Relaxed structures: P63/mmc Co(10-11) on C2/c Pd5B2(201)

4 cells of Co(10-11) on 1 of Pd5B2(201), with [1-210] along [010]; the film is strained by +0.6% and −1.6% in the plane and +0.5% along its normal. The learned potential PET-MAD placed the film on the substrate, for up to three pairs of terminations. DFT then relaxed up to 6 Å on each side of the interface, with the rest of the substrate held and the rest of the film rigid, and the same atoms of each slab alone.

The interface (B12Co56Pd30), relaxed in r2SCAN+rVV10:
98
Lattice="4.9627 0 0 -2.4813 8.9328 0 0 0 38.4" pbc="T T F"
Pd -0.508 3.901 7.288
Pd 1.973 5.43 7.594
Pd 2.735 1.619 7.721
Pd -0.547 6.899 7.681
B 1.393 0.018 7.879
B 1.347 3.489 8.009
Pd 1.942 8.304 8.026
Pd 0.381 1.811 8.941
B 1.025 6.699 9.095
Pd 2.751 3.595 9.591
Pd 0.263 4.857 9.678
Pd -0.242 8.615 9.732
B 3.449 1.606 9.83
Pd 2.863 6.458 10.164
Pd 4.561 0.105 11.042
B -1.019 4.967 11.385
Pd 2.15 1.658 11.544
Pd -0.343 2.922 11.582
Pd 0.358 6.715 11.606
B -0.992 8.559 11.826
Pd 2.024 4.496 12.127
Pd 2.925 7.056 12.95
B 0.976 3.011 13.361
Pd 0.36 8.691 13.444
Pd -0.358 4.779 13.515
Pd 0.355 1.01 13.597
B 1.001 6.676 13.737
Pd 2.949 2.589 14.066
Pd 2.019 5.117 14.9
B 3.998 1.113 15.343
Pd -0.372 6.723 15.341
Pd 0.331 2.931 15.531
Pd 2.108 7.993 15.456
B -1.01 4.715 15.736
Pd 2.05 0.699 15.928
Pd 2.886 3.223 16.954
Pd 2.751 6.095 17.327
Pd 4.652 0.905 17.435
Pd 0.317 4.919 17.425
Pd 0.263 7.834 17.756
B 2.631 7.929 18.345
B 1.412 3.421 18.465
Co 2.696 2.023 19.314
Co 0.195 2.155 19.486
Co -0.982 6.525 19.495
Co 1.484 6.514 19.527
Co 2.736 4.475 19.635
Co 1.383 0.051 19.659
Co 3.919 0.009 19.788
Co 0.244 4.48 19.887
Co 1.505 3.063 21.323
Co 3.911 3.064 21.331
Co 0.206 7.536 21.343
Co 2.706 7.56 21.347
Co 0.212 1.021 21.639
Co 2.686 0.989 21.591
Co -1.038 5.463 21.65
Co 1.48 5.471 21.662
Co 2.701 4.043 23.244
Co 0.212 4.051 23.212
Co -1.021 8.526 23.229
Co 1.449 8.526 23.225
Co 1.457 1.99 23.527
Co 3.936 1.978 23.536
Co 0.218 6.451 23.546
Co 2.699 6.464 23.546
Co 0.216 0.564 25.114
Co 2.698 0.564 25.114
Co -1.024 5.03 25.114
Co 1.457 5.03 25.114
Co 0.216 2.962 25.43
Co 2.698 2.962 25.43
Co -1.024 7.428 25.43
Co 1.457 7.428 25.43
Co 1.457 1.554 27.008
Co 3.938 1.554 27.008
Co 0.216 6.02 27.008
Co 2.698 6.02 27.008
Co -1.024 3.952 27.324
Co 1.457 3.952 27.324
Co -2.265 8.418 27.324
Co 0.216 8.418 27.324
Co 0.216 2.544 28.902
Co 2.698 2.544 28.902
Co -1.024 7.01 28.902
Co 1.457 7.01 28.902
Co 1.457 0.475 29.218
Co 3.938 0.475 29.218
Co 0.216 4.942 29.218
Co 2.698 4.942 29.218
Co 1.457 3.534 30.797
Co 3.938 3.534 30.797
Co 0.216 8 30.797
Co 2.698 8 30.797
Co 0.216 1.465 31.112
Co 2.698 1.465 31.112
Co -1.024 5.932 31.112
Co 1.457 5.932 31.112

The strained slab of P63/mmc Co(10-11) alone (Co56), relaxed in r2SCAN+rVV10:
56
Lattice="4.9627 0 0 -2.4813 8.9328 0 0 0 25.6" pbc="T T F"
Co 0.222 2.119 6.991
Co 2.703 2.119 6.991
Co -1.019 6.585 6.991
Co 1.463 6.585 6.991
Co 0.222 4.456 7.311
Co 2.703 4.456 7.311
Co -1.019 8.922 7.311
Co 1.462 8.923 7.311
Co 1.46 3.084 8.857
Co 3.941 3.084 8.857
Co 0.219 7.551 8.857
Co 2.7 7.551 8.857
Co 0.222 1.006 9.182
Co 2.703 1.006 9.182
Co -1.019 5.473 9.182
Co 1.462 5.473 9.182
Co 0.221 4.071 10.749
Co 2.702 4.071 10.749
Co -1.02 8.538 10.749
Co 1.461 8.538 10.749
Co 1.463 1.981 11.078
Co 3.944 1.981 11.078
Co 0.222 6.447 11.078
Co 2.704 6.447 11.078
Co 0.222 0.584 12.642
Co 2.703 0.584 12.642
Co -1.019 5.05 12.642
Co 1.462 5.05 12.642
Co 0.222 2.982 12.958
Co 2.703 2.982 12.958
Co -1.019 7.448 12.958
Co 1.462 7.448 12.958
Co 1.462 1.574 14.536
Co 3.943 1.574 14.536
Co 0.222 6.04 14.536
Co 2.703 6.04 14.536
Co -1.019 3.972 14.852
Co 1.462 3.972 14.852
Co -2.26 8.438 14.852
Co 0.222 8.438 14.852
Co 0.222 2.564 16.43
Co 2.703 2.564 16.43
Co -1.019 7.03 16.43
Co 1.462 7.03 16.43
Co 1.462 0.495 16.746
Co 3.943 0.495 16.746
Co 0.221 4.962 16.746
Co 2.703 4.962 16.746
Co 1.462 3.553 18.325
Co 3.943 3.553 18.325
Co 0.221 8.02 18.325
Co 2.703 8.02 18.325
Co 0.222 1.485 18.64
Co 2.703 1.485 18.64
Co -1.019 5.952 18.64
Co 1.462 5.952 18.64

The interface (B12Co56Pd30), relaxed in r2SCAN+rVV10:
98
Lattice="4.9627 0 0 -2.4813 8.9328 0 0 0 38.4" pbc="T T F"
Pd 0.636 1.421 7.085
Pd -0.405 3.898 7.824
Pd 2.058 5.337 8.116
Pd -0.42 6.84 8.146
B -0.879 8.913 8.182
Pd 3.016 1.601 8.338
B 1.505 3.303 8.326
Pd 2.119 8.251 8.65
B 1.092 6.657 9.591
Pd 0.543 1.929 9.727
Pd 2.808 3.604 10.137
Pd 0.317 4.856 10.245
Pd -0.224 8.575 10.198
B 3.532 1.618 10.444
Pd 2.889 6.439 10.729
Pd 4.544 0.064 11.616
B -1.005 4.949 11.92
Pd 2.141 1.623 12.08
Pd -0.358 2.917 12.17
Pd 0.362 6.723 12.169
B -0.964 8.521 12.317
Pd 2.022 4.487 12.668
Pd 2.956 7.051 13.523
B 1.004 2.984 13.848
Pd 0.374 8.67 14.049
Pd 0.384 0.982 14.146
Pd -0.356 4.802 14.087
B 1.019 6.647 14.257
Pd 2.927 2.544 14.628
Pd 2.019 5.114 15.434
B 3.934 1.01 15.753
Pd 0.324 2.922 16.047
Pd -0.294 6.76 15.982
Pd 2.183 7.967 16.054
B -1.013 4.735 16.213
Pd 2.043 0.612 16.706
Pd 2.883 3.181 17.418
B -1.267 7.911 17.687
Pd 4.512 0.986 17.883
Pd 0.417 4.919 17.889
Pd 2.87 5.998 17.885
B 0.853 2.765 18.21
Co 0.371 8.209 19.193
Co -2.019 8.113 19.56
Co -0.676 3.556 19.685
Co 1.912 3.813 19.672
Co 3.001 1.577 19.915
Co 0.662 1.62 19.992
Co -0.713 6.046 20.007
Co 1.667 6.15 20.08
Co 4.183 0.17 21.442
Co 1.74 0.161 21.493
Co 3.046 4.685 21.549
Co 0.538 4.634 21.562
Co -0.689 2.548 21.847
Co 1.801 2.598 21.839
Co 0.495 7.095 21.857
Co 2.994 7.069 21.875
Co 0.53 1.164 23.383
Co 3.006 1.157 23.398
Co 1.771 5.641 23.422
Co -0.699 5.65 23.422
Co 3.027 3.551 23.746
Co 1.766 8.031 23.743
Co 0.54 3.543 23.757
Co -0.718 8.032 23.756
Co 1.776 2.141 25.31
Co 4.257 2.141 25.31
Co 0.535 6.608 25.31
Co 3.016 6.608 25.31
Co 0.535 0.073 25.626
Co 3.016 0.073 25.626
Co -0.706 4.539 25.626
Co 1.775 4.539 25.626
Co 0.535 3.131 27.204
Co 3.016 3.131 27.204
Co -0.706 7.598 27.204
Co 1.776 7.598 27.204
Co 1.775 1.063 27.52
Co 4.257 1.063 27.52
Co 0.535 5.529 27.52
Co 3.016 5.529 27.52
Co -0.706 4.121 29.098
Co 1.775 4.121 29.098
Co -1.946 8.587 29.098
Co 0.535 8.587 29.098
Co 0.535 2.053 29.414
Co 3.016 2.053 29.414
Co -0.706 6.519 29.414
Co 1.776 6.519 29.414
Co 1.776 0.645 30.992
Co 4.257 0.645 30.992
Co 0.535 5.111 30.992
Co 3.016 5.111 30.992
Co -0.706 3.043 31.308
Co 1.776 3.043 31.308
Co -1.946 7.509 31.308
Co 0.535 7.509 31.308

The interface (B12Co56Pd30), relaxed in r2SCAN+rVV10:
98
Lattice="4.9627 0 0 -2.4813 8.9328 0 0 0 38.4" pbc="T T F"
Pd 2.034 5.455 7.406
Pd -0.558 7.062 7.383
Pd 2.68 1.705 7.503
B 1.327 0.14 7.636
Pd 1.902 8.361 7.803
B 1.356 3.557 7.878
Pd 0.286 1.93 8.586
B 0.98 6.704 8.814
Pd 0.097 4.841 9.155
Pd 2.662 3.622 9.437
Pd -0.294 8.677 9.49
B 3.429 1.648 9.613
Pd 2.827 6.491 9.902
Pd 4.55 0.132 10.744
B -1.027 4.969 11.057
Pd 2.177 1.673 11.328
Pd -0.286 2.969 11.254
Pd 0.334 6.676 11.261
B -1.018 8.581 11.572
Pd 2.037 4.535 11.906
Pd 2.925 7.078 12.681
B 0.98 2.998 13.064
Pd 0.38 8.651 13.146
Pd -0.333 4.796 13.19
Pd 0.318 1.026 13.289
B 0.983 6.65 13.445
Pd 2.906 2.604 13.899
Pd 2.03 5.183 14.683
B 3.837 0.988 14.918
Pd -0.456 6.685 15.063
Pd 0.338 2.969 15.233
B -0.95 4.665 15.234
Pd 2.015 7.965 15.232
Pd 1.825 0.5 15.58
Pd 4.101 1.212 17.044
Pd 3.099 3.941 16.958
Pd 0.584 5.045 17.045
Pd 2.944 6.652 17.514
Pd 0.471 7.701 17.492
B -1.337 8.783 17.54
Pd 1.528 2.038 17.728
B -0.202 3.249 18.017
Co 0.266 0.406 19.321
Co 1.729 4.877 19.286
Co -0.843 4.96 19.256
Co 2.827 0.494 19.364
Co 3.041 2.849 19.642
Co -0.813 7.332 19.69
Co 1.656 7.259 19.715
Co 0.478 2.852 19.832
Co 0.447 5.905 21.218
Co 2.937 5.912 21.221
Co 1.707 1.424 21.253
Co 4.162 1.451 21.273
Co -0.784 3.878 21.564
Co 1.725 3.86 21.552
Co -2.027 8.317 21.562
Co 0.46 8.314 21.567
Co 0.46 2.44 23.123
Co 2.935 2.438 23.128
Co -0.787 6.898 23.119
Co 1.693 6.892 23.12
Co 1.698 0.352 23.46
Co 4.181 0.352 23.462
Co 0.464 4.82 23.456
Co 2.944 4.825 23.46
Co -0.779 3.405 25.023
Co 1.702 3.405 25.023
Co -2.02 7.872 25.023
Co 0.461 7.872 25.023
Co 0.461 1.337 25.338
Co 2.943 1.337 25.338
Co -0.779 5.803 25.338
Co 1.702 5.803 25.338
Co 0.461 4.395 26.917
Co 2.943 4.395 26.917
Co -0.779 8.861 26.917
Co 1.702 8.861 26.917
Co 1.702 2.327 27.233
Co 4.183 2.327 27.233
Co 0.461 6.793 27.233
Co 2.943 6.793 27.233
Co 0.461 0.919 28.811
Co 2.943 0.919 28.811
Co -0.779 5.385 28.811
Co 1.702 5.385 28.811
Co 0.461 3.317 29.127
Co 2.943 3.317 29.127
Co -0.779 7.783 29.127
Co 1.702 7.783 29.127
Co 1.702 1.909 30.705
Co 4.183 1.909 30.705
Co 0.461 6.375 30.705
Co 2.943 6.375 30.705
Co -0.779 4.307 31.021
Co 1.702 4.307 31.021
Co -2.02 8.773 31.021
Co 0.461 8.773 31.021
